Relaxed structures from a DFT study of an O vacancy holding one H in amorphous In-Ga-Zn oxide (In:Ga:Zn = 2:1:2)

They can include metastable forms and reference structures, such as a clean host or a free molecule. Learned potentials proposed many of the starting structures, and made any amorphous part.

A periodic cell (Ga14HIn28O90Zn28, charge +1), relaxed in r2SCAN:
161
Lattice="12.7405 0 0 0 12.7405 0 0 0 12.7405" pbc="T T T"
O 6.051 7.23 0.054
Ga 3.252 1.439 0.293
Ga 8.093 11.712 0.295
O 2.229 12.609 0.358
O 11.902 11.999 0.606
In 1.648 4.811 0.712
O 12.604 3.638 0.847
In 11.022 5.359 0.775
O 1.444 9.56 0.762
Zn 4.358 7.661 0.9
O 3.036 3.191 1.045
Ga 8.32 2.558 1.115
O 0.352 6.473 1.081
O 9.72 7.212 1.06
O 7.825 0.532 1.298
O 10.1 1.898 1.282
In 7.726 6.464 1.308
In 4.848 4.302 1.413
O 3.439 5.986 1.358
O 9.396 10.932 1.394
O 9.008 4.428 1.622
O 6.495 2.764 1.818
In 5.847 0.668 1.927
In 0.055 10.765 2.007
O 7.505 8.547 2.082
In 9.553 8.988 2.203
In 10.072 0.105 2.299
O 3.78 1.056 2.26
O 6.349 5.449 2.453
O 11.704 8.979 2.484
Zn 2.512 9.165 2.531
O 4.343 8.569 2.607
O 11.362 5.235 2.874
Zn 12.633 7.069 2.881
In 12.583 3.473 2.961
O 5.302 11.603 2.994
O 1.701 4.502 3.063
Zn 3.342 12.11 3.054
O 1.828 10.899 3.217
In 6.101 9.441 3.337
O 0.915 1.748 3.441
In 2.803 2.609 3.361
Ga 6.649 3.87 3.426
Ga 9.74 4.173 3.377
In 3.006 6.149 3.419
O 11.585 11.871 3.392
O 1.687 7.722 3.527
O 4.617 3.689 3.558
O 8.263 3.024 3.802
O 8.892 0.06 4.031
O 10.929 2.777 4.011
Zn 12.685 0.372 4.235
O 9.521 9.155 4.353
Zn 11.473 9.149 4.528
O 9.434 5.519 4.707
Zn 8.916 11.024 4.68
O 12.228 7.264 4.788
O 6.961 10.621 4.899
O 6.501 7.966 5.035
O 6.027 1.395 5.092
O 3.382 12.422 5.059
O 6.518 4.386 5.246
In 8.152 1.473 5.306
O 3.702 6.002 5.289
In 5.456 12.102 5.276
In 1.919 10.989 5.403
Ga 11.028 6.097 5.479
Zn 1.195 7.997 5.535
O 2.836 2.687 5.592
In 4.885 3.045 5.707
O 0.079 9.865 5.673
O 2.808 9.185 5.835
Zn 11.088 2.898 5.9
In 5.686 6.22 5.931
In 8.482 7.946 5.854
Zn 8.322 4.571 6.031
O 0.572 12.577 5.995
O 11.815 4.708 6.332
O 9.937 11.294 6.382
O 9.209 2.875 6.53
Zn 6.085 9.312 6.535
O 10.288 7.342 6.645
In 1.609 1.527 6.763
Zn 2.812 5.271 6.818
O 7.667 6.201 6.963
O 5.151 10.875 6.974
O 7.511 0.071 7.053
In 11.852 11.086 7.109
O 12.41 2.338 7.201
O 4.704 4.53 7.258
O 1.933 7.092 7.424
O 4.993 7.667 7.396
Ga 3.225 8.405 7.414
O 7.898 9.389 7.365
Ga 8.441 11.209 7.426
Ga 12.696 4.24 7.887
H 2.196 11.481 7.929
O 6.869 2.74 8.062
O 4.62 0.646 8.245
O 1.767 4.447 8.159
Ga 6.422 0.933 8.326
In 11.162 7.671 8.443
Zn 8.828 2.85 8.46
O 12.044 9.468 8.496
In 4.017 11.313 8.597
Ga 5.701 4.036 8.701
O 1.759 1.3 8.823
Zn 8.271 6.107 8.808
O 12.154 12.238 8.783
O 12.271 5.992 8.903
O 3.408 9.33 8.974
In 11.748 1.459 9.176
Ga 5.286 7.242 9.172
O 8.725 11.125 9.219
Zn 1.312 12.171 9.199
O 9.669 1.351 9.317
O 9.138 4.478 9.497
O 6.349 5.655 9.451
In 1.627 6.215 9.483
O 9.349 7.597 9.504
Zn 8.126 9.253 9.523
Zn 3.541 1.509 9.639
O 12.256 3.478 9.564
O 4.84 3.051 9.961
O 3.745 6.613 9.989
O 6.285 8.543 9.955
O 6.929 0.512 10.084
Ga 8.74 12.726 10.119
Zn 0.025 9.761 10.203
Zn 11.364 5.007 10.407
O 3.982 11.784 10.633
O 1.238 8.034 10.672
Zn 3.18 8.401 10.662
Zn 1.034 2.899 10.755
O 1.118 11.197 10.87
Zn 3.573 4.088 11.112
O 12.438 1.466 11.277
O 2.739 2.136 11.323
Ga 8.813 4.228 11.322
O 1.77 4.807 11.251
Zn 5.623 12.44 11.333
Zn 6.272 5.853 11.446
Zn 5.996 2.584 11.594
In 9.688 7.723 11.647
O 8.396 9.321 11.643
O 11.411 6.519 11.687
O 11.412 9.293 11.692
O 9.326 12.26 11.77
O 10.527 3.985 11.906
O 8.213 5.896 11.881
O 7.858 2.84 12.021
In 6.328 9.154 11.986
O 5.222 4.397 12.136
Zn 0.494 12.702 12.139
O 4.076 9.132 12.223
In 2.775 10.825 12.163
Zn 10.658 10.943 12.284
In 0.191 8.029 12.5
O 5.103 1.139 12.609
Zn 11.361 2.329 12.632
O 6.416 11.161 12.592

A periodic cell (Ga14HIn28O90Zn28, charge +1), relaxed in HSE06:
161
Lattice="12.7405 0 0 0 12.7405 0 0 0 12.7405" pbc="T T T"
O 6.053 7.25 0.053
Ga 3.253 1.44 0.28
Ga 8.089 11.698 0.299
O 2.249 12.604 0.327
O 11.928 11.956 0.574
In 1.649 4.818 0.718
O 12.61 3.644 0.844
In 11.015 5.356 0.776
O 1.434 9.552 0.755
Zn 4.362 7.669 0.914
O 3.042 3.202 1.025
Ga 8.328 2.554 1.115
O 0.367 6.48 1.072
O 9.7 7.213 1.068
O 7.816 0.509 1.305
O 10.09 1.862 1.284
In 7.713 6.488 1.306
In 4.843 4.301 1.422
O 3.446 5.986 1.391
O 9.388 10.919 1.403
O 9.021 4.402 1.634
O 6.511 2.746 1.829
In 5.838 0.671 1.903
In 0.045 10.753 1.997
O 7.51 8.537 2.12
O 3.772 1.061 2.238
In 9.548 8.981 2.218
In 10.03 0.092 2.317
O 6.365 5.43 2.426
O 11.691 8.981 2.495
Zn 2.497 9.16 2.534
O 4.35 8.631 2.587
In 12.584 3.475 2.945
O 11.373 5.241 2.852
Zn 12.622 7.07 2.878
O 5.316 11.633 2.98
Zn 3.349 12.106 3.038
O 1.702 4.486 3.057
O 1.812 10.903 3.203
In 2.799 2.597 3.348
In 6.102 9.452 3.335
O 11.584 11.894 3.35
O 0.913 1.76 3.413
Ga 6.659 3.867 3.417
Ga 9.751 4.175 3.381
In 2.974 6.126 3.432
O 4.621 3.658 3.54
O 1.688 7.708 3.533
O 8.264 3.042 3.846
O 10.95 2.81 4.022
O 8.898 0.072 4.065
Zn 12.694 0.374 4.207
O 9.51 9.156 4.361
Zn 11.464 9.141 4.535
O 9.457 5.515 4.708
Zn 8.898 11.026 4.704
O 12.223 7.263 4.795
O 6.936 10.631 4.886
O 6.509 7.975 5.045
O 3.386 12.39 5.032
O 6.024 1.397 5.164
O 6.496 4.406 5.228
In 8.141 1.477 5.328
O 3.721 5.972 5.272
In 5.442 12.109 5.266
In 1.91 10.992 5.383
Ga 11.026 6.107 5.499
Zn 1.187 8.006 5.54
O 2.841 2.646 5.571
In 4.87 3.063 5.683
O 0.07 9.882 5.672
O 2.789 9.2 5.84
Zn 11.075 2.929 5.918
In 5.692 6.234 5.92
In 8.478 7.958 5.869
Zn 8.309 4.567 6
O 0.585 12.585 5.968
O 11.8 4.728 6.371
O 9.944 11.276 6.395
O 9.198 2.876 6.542
Zn 6.087 9.331 6.534
In 1.591 1.528 6.748
O 10.283 7.358 6.651
Zn 2.835 5.303 6.845
O 7.669 6.202 6.955
O 5.153 10.895 6.969
O 7.548 0.079 7.081
In 11.853 11.079 7.112
O 12.417 2.353 7.205
O 4.711 4.514 7.252
O 1.939 7.099 7.419
O 4.983 7.664 7.383
Ga 3.22 8.417 7.408
O 7.898 9.402 7.362
Ga 8.459 11.214 7.446
Ga 12.702 4.245 7.901
H 2.225 11.486 7.908
O 6.882 2.741 8.103
O 1.764 4.474 8.171
O 4.644 0.638 8.271
Ga 6.438 0.932 8.335
In 11.155 7.672 8.446
Zn 8.837 2.842 8.479
O 12.026 9.466 8.498
In 4.024 11.319 8.591
Ga 5.702 4.035 8.7
O 12.173 12.262 8.745
O 1.778 1.3 8.79
Zn 8.269 6.096 8.806
O 12.27 6.01 8.921
O 3.41 9.34 8.958
In 11.759 1.465 9.179
Ga 5.28 7.238 9.153
O 8.745 11.116 9.23
Zn 1.321 12.178 9.186
O 9.69 1.343 9.334
O 6.34 5.659 9.45
O 9.141 4.479 9.519
In 1.623 6.219 9.489
O 9.355 7.585 9.509
Zn 8.132 9.245 9.531
Zn 3.54 1.548 9.61
O 12.255 3.481 9.568
O 6.275 8.537 9.941
O 4.841 3.07 9.967
O 3.736 6.622 9.965
O 6.947 0.495 10.085
Ga 8.751 12.719 10.126
Zn 0.029 9.745 10.203
Zn 11.345 5.007 10.406
Zn 3.179 8.404 10.64
O 4.001 11.737 10.628
O 1.234 8.023 10.674
Zn 1.022 2.917 10.788
O 1.131 11.187 10.847
Zn 3.571 4.077 11.137
O 12.441 1.465 11.276
O 2.736 2.14 11.315
Ga 8.813 4.231 11.34
O 1.773 4.817 11.268
Zn 5.625 12.431 11.326
Zn 6.267 5.858 11.452
Zn 5.994 2.595 11.603
O 8.378 9.284 11.64
O 11.391 6.51 11.708
In 9.685 7.714 11.654
O 11.413 9.269 11.691
O 9.318 12.233 11.773
O 10.523 3.983 11.921
O 8.204 5.891 11.899
O 7.858 2.844 12.03
In 6.307 9.154 11.955
In 2.773 10.819 12.149
Zn 0.504 12.687 12.123
O 5.223 4.403 12.154
O 4.06 9.128 12.212
Zn 10.656 10.925 12.288
In 0.194 8.022 12.494
O 5.103 1.137 12.599
Zn 11.358 2.326 12.641
O 6.425 11.14 12.575

A periodic cell (Ga14In28O91Zn28), relaxed in r2SCAN:
161
Lattice="12.7405 0 0 0 12.7405 0 0 0 12.7405" pbc="T T T"
O 6.04 7.221 0.062
Ga 3.276 1.432 0.349
Ga 8.097 11.676 0.264
O 2.242 12.602 0.373
O 11.907 11.986 0.613
In 1.664 4.793 0.688
O 12.604 3.666 0.848
In 11.041 5.361 0.787
O 1.467 9.562 0.773
Zn 4.335 7.664 0.887
Ga 8.343 2.565 1.122
O 3.045 3.188 1.094
O 0.385 6.469 1.092
O 9.729 7.194 1.063
O 7.854 0.499 1.277
O 10.116 1.899 1.28
In 7.73 6.438 1.319
O 3.442 5.978 1.372
O 9.39 10.895 1.371
In 4.847 4.286 1.454
O 9.025 4.424 1.641
O 6.524 2.736 1.842
In 5.879 0.64 1.925
In 0.073 10.757 2.023
O 7.526 8.509 2.092
In 9.574 8.966 2.209
In 10.051 0.081 2.262
O 3.812 1.034 2.265
O 6.363 5.416 2.482
O 11.722 8.959 2.485
O 4.354 8.57 2.592
Zn 2.53 9.186 2.602
O 11.378 5.231 2.886
Zn 12.642 7.063 2.893
In 12.609 3.47 2.956
O 5.328 11.566 2.951
Zn 3.342 12.072 3.031
O 1.721 4.469 3.124
O 0.922 1.696 3.245
In 6.117 9.42 3.328
O 1.815 10.896 3.258
In 2.805 2.55 3.423
Ga 9.767 4.163 3.398
In 2.992 6.128 3.433
O 11.542 11.838 3.363
Ga 6.653 3.828 3.463
O 1.696 7.712 3.537
O 4.626 3.637 3.594
O 8.292 3.021 3.829
O 8.887 0.054 4.014
O 10.971 2.768 4.03
Zn 12.649 0.405 4.129
O 9.548 9.136 4.356
Zn 11.501 9.156 4.54
O 9.46 5.507 4.727
Zn 8.953 11.018 4.671
O 12.237 7.26 4.803
O 6.994 10.604 4.868
O 6.52 7.945 5.036
O 3.432 12.412 4.986
O 6.066 1.383 5.101
In 5.484 12.088 5.229
In 8.192 1.459 5.325
O 6.522 4.347 5.279
O 3.72 5.98 5.293
Ga 11.062 6.073 5.504
Zn 1.214 8.038 5.533
In 1.948 11.052 5.545
O 2.834 2.53 5.65
O 0.109 9.847 5.693
In 4.869 2.993 5.752
O 2.865 9.193 5.795
Zn 11.169 2.849 5.923
In 5.7 6.198 5.936
In 8.507 7.923 5.85
O 0.41 12.619 5.869
Zn 8.339 4.546 6.037
O 11.867 4.683 6.337
O 9.955 11.274 6.374
O 9.264 2.865 6.537
Zn 6.11 9.302 6.525
O 10.292 7.295 6.673
Zn 2.83 5.307 6.845
In 1.695 1.257 6.892
O 7.674 6.185 6.967
O 5.283 10.918 6.979
O 7.586 0.096 7.074
In 11.895 11.139 7.087
O 12.487 2.309 7.232
O 4.708 4.521 7.275
O 1.954 7.12 7.43
O 5.007 7.674 7.393
Ga 3.241 8.439 7.396
O 7.929 9.371 7.356
Ga 8.463 11.197 7.419
O 2.19 11.847 7.608
Ga 0.015 4.192 7.882
O 6.895 2.755 8.056
O 4.651 0.725 8.219
O 1.804 4.48 8.194
Ga 6.456 0.945 8.317
In 11.189 7.682 8.446
Zn 8.846 2.863 8.456
O 12.026 9.499 8.495
In 4.025 11.38 8.504
Ga 5.708 4.022 8.716
Zn 8.287 6.111 8.807
O 12.097 12.259 8.8
O 12.295 6.008 8.912
O 3.389 9.413 8.932
O 1.716 1.424 9.02
In 11.731 1.481 9.184
Ga 5.308 7.235 9.162
O 8.727 11.115 9.216
Zn 1.256 12.231 9.291
O 9.656 1.374 9.353
O 9.131 4.482 9.5
O 6.354 5.65 9.463
In 1.642 6.227 9.5
O 9.368 7.594 9.513
Zn 8.145 9.244 9.517
O 12.259 3.493 9.568
Zn 3.585 1.422 9.727
O 6.302 8.541 9.943
O 4.876 3.037 9.991
O 3.756 6.666 9.984
O 6.937 0.501 10.079
Ga 8.748 12.717 10.111
Zn 0.028 9.756 10.194
Zn 11.422 5.019 10.427
Zn 1.121 2.805 10.617
Zn 3.188 8.461 10.605
O 3.935 11.887 10.57
O 1.252 8.053 10.677
O 1.099 11.188 10.903
Zn 3.591 4.05 11.139
O 1.802 4.798 11.241
O 12.449 1.468 11.286
Ga 8.826 4.232 11.32
Zn 5.612 12.434 11.312
O 2.798 2.139 11.394
Zn 6.267 5.838 11.458
Zn 6.013 2.576 11.62
O 8.401 9.308 11.649
O 11.44 6.524 11.706
In 9.708 7.718 11.654
O 11.422 9.279 11.7
O 9.339 12.239 11.758
O 10.537 3.999 11.909
O 8.211 5.894 11.894
O 7.874 2.847 12.034
In 6.334 9.131 11.974
O 5.233 4.386 12.176
O 4.085 9.153 12.192
In 2.783 10.84 12.15
Zn 0.499 12.72 12.174
Zn 10.679 10.934 12.279
In 0.222 8.039 12.519
O 5.13 1.117 12.625
Zn 11.387 2.349 12.629
O 6.414 11.146 12.55

A periodic cell (Ga14HIn28O90Zn28, charge +1), relaxed in r2SCAN:
161
Lattice="12.7405 0 0 0 12.7405 0 0 0 12.7405" pbc="T T T"
Ga 3.29 1.412 0.276
Ga 8.053 11.826 0.35
O 2.216 12.62 0.414
In 1.643 4.822 0.703
In 10.99 5.341 0.734
O 11.882 11.988 0.652
O 12.628 3.579 0.77
O 1.38 9.498 0.809
O 3.039 3.181 0.914
Zn 4.338 7.628 0.885
O 0.29 6.443 1.046
O 9.678 7.258 1.04
Ga 8.312 2.576 1.133
O 10.106 1.887 1.284
In 4.868 4.266 1.316
O 3.446 5.947 1.302
In 7.698 6.542 1.296
O 7.788 0.598 1.38
O 9.37 10.947 1.366
O 9.036 4.43 1.596
O 6.486 2.837 1.82
In 0.023 10.705 2.044
O 7.455 8.625 2.089
In 9.511 9.014 2.232
In 10.122 0.087 2.29
In 5.901 0.754 2.308
O 3.787 1.09 2.294
O 6.337 5.503 2.395
O 11.654 8.937 2.52
O 4.325 8.488 2.616
Zn 2.496 9.073 2.585
O 5.204 11.495 2.739
O 11.376 5.181 2.822
In 12.569 3.396 2.883
Zn 12.631 6.961 2.892
O 1.669 4.484 2.975
Zn 3.368 12.102 3.059
O 1.849 10.856 3.188
In 2.802 2.644 3.321
In 6.01 9.564 3.307
O 0.925 1.712 3.434
Ga 6.624 3.943 3.402
Ga 9.767 4.173 3.366
In 3.099 6.045 3.391
O 11.59 11.825 3.415
O 4.543 3.866 3.477
O 1.689 7.587 3.516
O 8.262 3.088 3.772
O 8.942 0.026 4.007
O 10.945 2.744 4.016
Zn 12.663 0.365 4.225
O 9.465 9.188 4.397
O 6.097 1.333 4.495
Zn 11.431 9.062 4.561
O 9.458 5.488 4.718
Zn 8.803 11.029 4.729
O 12.206 7.188 4.792
O 6.772 10.789 4.949
O 6.496 8.026 5.053
O 3.29 12.468 5.123
In 8.161 1.482 5.188
O 6.474 4.381 5.231
O 3.673 6.11 5.306
In 1.866 10.915 5.328
O 2.821 2.795 5.497
Ga 11.023 6.042 5.543
Zn 1.213 7.887 5.502
In 4.903 3.005 5.724
O 0.046 9.775 5.699
In 5.37 12.397 5.673
O 2.808 9.169 5.768
Zn 11.166 2.817 5.915
In 8.46 7.969 5.907
Zn 8.298 4.536 6
In 5.655 6.277 5.951
O 0.543 12.47 5.964
O 11.8 4.638 6.391
Zn 6.057 9.444 6.423
O 9.904 11.369 6.417
In 1.858 1.304 6.538
O 9.234 2.836 6.485
O 10.279 7.333 6.655
Zn 2.829 5.289 6.812
O 7.648 6.195 6.942
O 7.429 0.172 7.011
O 4.967 1.385 7.034
In 11.835 11.066 7.098
O 12.609 2.246 7.171
O 4.734 4.663 7.249
O 5.082 10.908 7.159
O 1.881 7.11 7.404
O 4.92 7.806 7.41
Ga 3.125 8.472 7.409
O 7.861 9.477 7.374
Ga 8.394 11.331 7.436
Ga 0.058 4.124 7.858
O 6.995 2.942 8.219
O 1.833 4.452 8.183
Ga 6.333 1.154 8.301
O 2.307 0.66 8.444
Zn 8.929 2.901 8.438
In 11.171 7.638 8.456
O 11.927 9.49 8.537
Ga 5.684 4.145 8.7
Zn 8.279 6.106 8.775
O 12.294 12.199 8.779
O 12.274 5.954 8.891
O 2.989 9.521 8.925
H 4.904 0.206 9.077
In 11.784 1.403 9.126
In 4.644 10.772 9.102
Ga 5.226 7.353 9.165
O 8.554 11.26 9.239
O 9.719 1.363 9.287
O 9.304 7.63 9.448
Zn 1.403 12.112 9.405
O 12.297 3.413 9.537
O 9.227 4.541 9.505
O 6.319 5.822 9.458
In 1.603 6.198 9.481
Zn 8.113 9.329 9.473
Zn 3.665 1.357 9.59
O 4.803 3.009 9.842
O 5.915 8.99 9.82
O 3.676 6.762 9.949
O 6.923 0.75 10.12
Ga 8.687 0.111 10.156
Zn 12.698 9.765 10.223
Zn 11.299 4.97 10.314
Zn 3.009 8.479 10.642
O 1.115 8.008 10.669
Zn 0.956 2.933 10.923
O 4.033 11.604 10.864
O 1.105 11.127 10.978
Zn 3.536 3.915 11.1
O 2.684 2.002 11.202
O 1.782 4.773 11.246
O 12.43 1.41 11.259
Ga 8.821 4.232 11.324
Zn 5.628 12.551 11.407
Zn 6.056 2.543 11.486
Zn 6.258 5.849 11.452
O 8.259 9.226 11.479
O 11.339 6.506 11.645
In 9.63 7.713 11.608
O 11.327 9.309 11.713
O 9.29 12.315 11.787
O 10.544 3.955 11.865
O 8.198 5.891 11.87
O 7.887 2.844 12.026
O 5.224 4.359 12.026
In 6.237 9.223 11.981
O 3.993 9.062 12.23
Zn 0.49 12.7 12.212
Zn 10.609 10.976 12.309
In 2.741 10.774 12.355
In 0.092 8.015 12.503
O 6.456 11.199 12.534
O 5.11 1.23 12.607
Zn 11.321 2.291 12.598
O 6.044 7.277 12.733

A periodic cell (Ga14HIn28O90Zn28, charge +1), relaxed in HSE06:
161
Lattice="12.7405 0 0 0 12.7405 0 0 0 12.7405" pbc="T T T"
O 6.044 7.297 0
Ga 3.3 1.412 0.278
Ga 8.05 11.817 0.345
O 2.236 12.612 0.38
O 11.896 11.95 0.625
In 1.645 4.825 0.719
In 10.985 5.336 0.747
O 12.623 3.604 0.792
O 1.371 9.495 0.785
O 3.042 3.186 0.927
Zn 4.34 7.628 0.901
O 0.308 6.453 1.044
Ga 8.321 2.556 1.121
O 9.649 7.254 1.051
O 10.1 1.843 1.276
O 3.447 5.944 1.345
In 7.672 6.562 1.307
O 7.786 0.581 1.377
In 4.86 4.26 1.359
O 9.36 10.932 1.368
O 9.061 4.393 1.603
O 6.508 2.819 1.823
In 0.024 10.695 2.025
O 7.458 8.607 2.124
In 9.502 9.006 2.238
In 10.113 0.063 2.288
In 5.915 0.751 2.319
O 3.801 1.074 2.27
O 6.351 5.473 2.396
O 11.639 8.95 2.517
O 4.316 8.513 2.617
Zn 2.48 9.078 2.574
O 5.265 11.469 2.598
O 11.381 5.215 2.819
In 12.577 3.433 2.896
Zn 12.601 6.994 2.888
O 1.686 4.473 2.991
Zn 3.441 12.044 3.011
O 1.838 10.861 3.162
In 2.805 2.608 3.314
In 6.005 9.577 3.279
O 0.918 1.739 3.39
Ga 6.625 3.915 3.411
Ga 9.769 4.186 3.368
In 3.045 6.064 3.405
O 11.614 11.845 3.376
O 4.567 3.779 3.494
O 1.666 7.604 3.522
O 8.267 3.111 3.821
O 8.971 0.028 4.019
O 10.96 2.8 4.02
Zn 12.717 0.354 4.186
O 9.452 9.185 4.392
O 6.13 1.299 4.486
Zn 11.419 9.101 4.556
O 9.461 5.502 4.714
Zn 8.784 11.027 4.729
O 12.188 7.225 4.804
O 6.749 10.778 4.923
O 3.423 12.326 5.014
O 6.496 8.014 5.069
In 8.166 1.474 5.184
O 6.449 4.373 5.237
O 3.689 6.067 5.285
In 1.899 10.943 5.3
O 2.818 2.722 5.491
Ga 11.009 6.073 5.543
Zn 1.183 7.934 5.507
In 4.886 2.992 5.721
O 0.044 9.843 5.673
In 5.402 12.387 5.691
O 2.77 9.182 5.799
Zn 11.116 2.872 5.922
In 5.655 6.267 5.943
In 8.448 7.967 5.905
O 0.614 12.517 5.937
Zn 8.284 4.532 5.97
O 11.773 4.679 6.411
Zn 6.062 9.444 6.422
O 9.922 11.344 6.405
O 9.206 2.831 6.497
In 1.722 1.428 6.625
O 10.261 7.349 6.663
Zn 2.835 5.316 6.834
O 7.645 6.188 6.94
O 7.466 0.158 7.008
O 5.015 1.376 7.014
In 11.844 11.076 7.094
O 12.542 2.291 7.196
O 5.153 10.926 7.209
O 4.727 4.649 7.25
O 1.875 7.1 7.407
O 4.902 7.788 7.401
Ga 3.114 8.458 7.413
O 7.87 9.477 7.364
Ga 8.424 11.319 7.437
Ga 0.012 4.179 7.887
O 1.796 4.462 8.176
Ga 6.356 1.142 8.292
O 6.987 2.935 8.256
In 11.163 7.658 8.449
O 2.251 0.772 8.481
Zn 8.915 2.894 8.456
O 11.951 9.491 8.52
Ga 5.681 4.148 8.701
O 12.302 12.249 8.725
Zn 8.28 6.096 8.773
O 12.26 5.979 8.909
O 2.995 9.5 8.925
H 4.861 0.253 9.116
Ga 5.216 7.338 9.15
In 4.643 10.734 9.111
In 11.764 1.424 9.16
O 8.665 11.224 9.224
O 9.719 1.361 9.304
Zn 1.39 12.156 9.395
O 9.222 4.536 9.525
O 6.312 5.823 9.464
In 1.595 6.192 9.488
O 9.322 7.612 9.455
Zn 8.144 9.32 9.471
Zn 3.67 1.407 9.6
O 12.287 3.429 9.555
O 5.9 8.966 9.813
O 4.803 3.06 9.875
O 3.665 6.745 9.929
Ga 8.706 0.073 10.145
O 6.941 0.66 10.062
Zn 12.716 9.742 10.22
Zn 11.28 4.98 10.333
Zn 3.011 8.454 10.642
O 1.113 7.99 10.673
Zn 0.963 2.944 10.925
O 1.116 11.13 10.945
O 4.054 11.554 10.858
Zn 3.534 3.937 11.14
O 2.685 2.029 11.221
O 12.437 1.416 11.265
Ga 8.818 4.231 11.342
O 1.776 4.791 11.267
Zn 5.628 12.552 11.385
Zn 6.03 2.59 11.53
Zn 6.255 5.856 11.464
O 8.241 9.179 11.468
In 9.619 7.693 11.62
O 11.32 6.497 11.678
O 11.332 9.284 11.702
O 9.287 12.287 11.782
O 10.536 3.954 11.885
O 8.187 5.881 11.892
O 7.879 2.84 12.022
In 6.22 9.222 11.952
O 5.212 4.389 12.079
O 3.978 9.053 12.229
Zn 0.497 12.692 12.208
In 2.736 10.767 12.33
Zn 10.607 10.953 12.305
In 0.09 8.003 12.496
O 6.484 11.184 12.475
O 5.105 1.232 12.573
Zn 11.33 2.301 12.618

A periodic cell (Ga14HIn28O90Zn28, charge +1), relaxed in r2SCAN:
161
Lattice="12.7405 0 0 0 12.7405 0 0 0 12.7405" pbc="T T T"
O 6.085 7.234 0.053
Ga 3.266 1.434 0.283
Ga 8.06 11.747 0.324
O 2.272 12.587 0.345
O 11.91 12.048 0.644
In 1.652 4.844 0.703
In 11.055 5.414 0.749
O 1.43 9.573 0.725
O 12.625 3.658 0.857
O 3.034 3.191 1.036
O 0.332 6.526 1.003
O 9.72 7.239 1.048
Zn 4.427 7.642 0.961
Ga 8.313 2.573 1.131
O 7.823 0.553 1.341
O 10.095 1.919 1.29
In 7.74 6.456 1.325
In 4.847 4.29 1.419
O 3.454 5.985 1.359
O 9.382 10.95 1.41
O 8.987 4.454 1.621
O 6.482 2.772 1.825
In 5.837 0.667 1.931
In 0.07 10.774 2.01
O 7.503 8.537 2.124
In 9.542 8.997 2.222
In 10.087 0.135 2.324
O 3.779 1.064 2.267
O 6.337 5.46 2.466
O 11.688 9.01 2.485
Zn 2.511 9.164 2.485
O 4.342 8.551 2.653
O 11.361 5.26 2.846
Zn 12.624 7.103 2.823
In 12.593 3.506 2.967
O 5.305 11.6 3.015
Zn 3.348 12.108 3.048
O 1.715 4.527 3.061
O 1.842 10.891 3.221
In 2.808 2.627 3.365
Ga 6.646 3.877 3.434
Ga 9.742 4.195 3.362
In 3.026 6.171 3.422
In 6.099 9.449 3.37
O 11.597 11.88 3.41
O 0.918 1.784 3.502
O 1.677 7.722 3.481
O 4.617 3.695 3.581
O 8.266 3.034 3.795
O 10.928 2.796 3.987
O 8.905 0.068 4.051
Zn 12.695 0.379 4.25
O 9.518 9.172 4.378
Zn 11.473 9.162 4.519
O 9.446 5.527 4.709
O 12.21 7.272 4.747
Zn 8.912 11.036 4.705
O 6.952 10.635 4.941
O 6.035 1.394 5.093
O 6.51 7.991 5.08
O 3.381 12.443 5.06
In 8.156 1.488 5.31
O 6.526 4.384 5.257
O 3.71 6.046 5.306
In 5.449 12.11 5.311
In 1.946 10.985 5.417
Ga 11.043 6.101 5.485
Zn 1.178 7.989 5.475
O 2.829 2.749 5.624
In 4.898 3.026 5.732
O 0.103 9.857 5.651
O 2.822 9.152 5.789
Zn 11.088 2.892 5.876
In 5.704 6.224 5.928
In 8.502 7.96 5.889
Zn 8.334 4.578 6.029
O 0.571 12.569 6.024
O 11.852 4.694 6.293
O 9.958 11.323 6.396
O 9.219 2.886 6.529
Zn 6.102 9.368 6.569
O 10.311 7.333 6.673
In 1.599 1.551 6.768
Zn 2.801 5.169 6.763
O 7.678 6.21 6.972
O 5.115 10.895 7.039
O 7.516 0.079 7.067
In 11.884 11.098 7.073
O 12.37 2.305 7.2
O 4.727 4.542 7.263
Ga 3.239 8.264 7.298
O 1.912 7.012 7.363
O 5.009 7.693 7.428
O 7.915 9.421 7.388
Ga 8.473 11.242 7.456
Ga 12.676 4.218 7.879
O 6.918 2.752 8.079
O 1.761 4.386 8.138
O 4.607 0.789 8.163
Ga 6.418 0.95 8.33
In 3.725 11.482 8.417
Zn 8.873 2.848 8.467
In 11.204 7.686 8.472
O 12.075 9.489 8.483
Ga 5.733 4.032 8.699
O 1.663 1.366 8.847
Zn 8.334 6.099 8.8
O 12.279 5.975 8.873
O 3.101 9.211 8.944
O 12.14 12.147 8.882
H 2.143 9.326 9.078
Zn 1.379 12.162 9.128
In 11.784 1.437 9.203
Ga 5.36 7.174 9.168
O 8.777 11.141 9.245
O 9.697 1.343 9.33
O 9.204 4.481 9.51
O 6.426 5.628 9.46
In 1.647 6.141 9.454
O 9.357 7.624 9.488
Zn 8.107 9.271 9.519
Zn 3.51 1.592 9.569
O 12.242 3.475 9.562
O 6.247 8.553 9.943
O 4.859 3.067 9.961
O 3.818 6.519 9.95
Ga 8.731 0.007 10.142
O 6.917 0.522 10.087
Zn 12.25 10.346 10.159
Zn 11.332 5.015 10.371
O 4.056 11.575 10.556
O 1.38 7.865 10.683
Zn 1.043 2.895 10.752
Zn 3.274 8.165 10.836
O 1.071 11.245 10.871
Zn 3.598 4.078 11.128
O 1.79 4.769 11.246
O 12.441 1.483 11.306
O 2.761 2.111 11.305
Ga 8.833 4.229 11.335
Zn 5.58 12.399 11.295
Zn 6.295 5.831 11.467
Zn 6.013 2.555 11.583
O 11.388 6.577 11.621
In 9.647 7.738 11.636
O 8.362 9.334 11.622
O 11.356 9.385 11.657
O 9.296 12.294 11.803
O 10.55 4.02 11.926
O 8.231 5.9 11.879
O 7.873 2.842 12.025
In 6.305 9.176 11.975
O 5.247 4.381 12.147
In 2.763 10.802 12.086
Zn 0.525 12.732 12.168
O 4.092 9.102 12.271
In 0.189 8.082 12.354
Zn 10.611 10.989 12.405
O 5.114 1.115 12.598
O 6.398 11.173 12.621
Zn 11.371 2.358 12.654
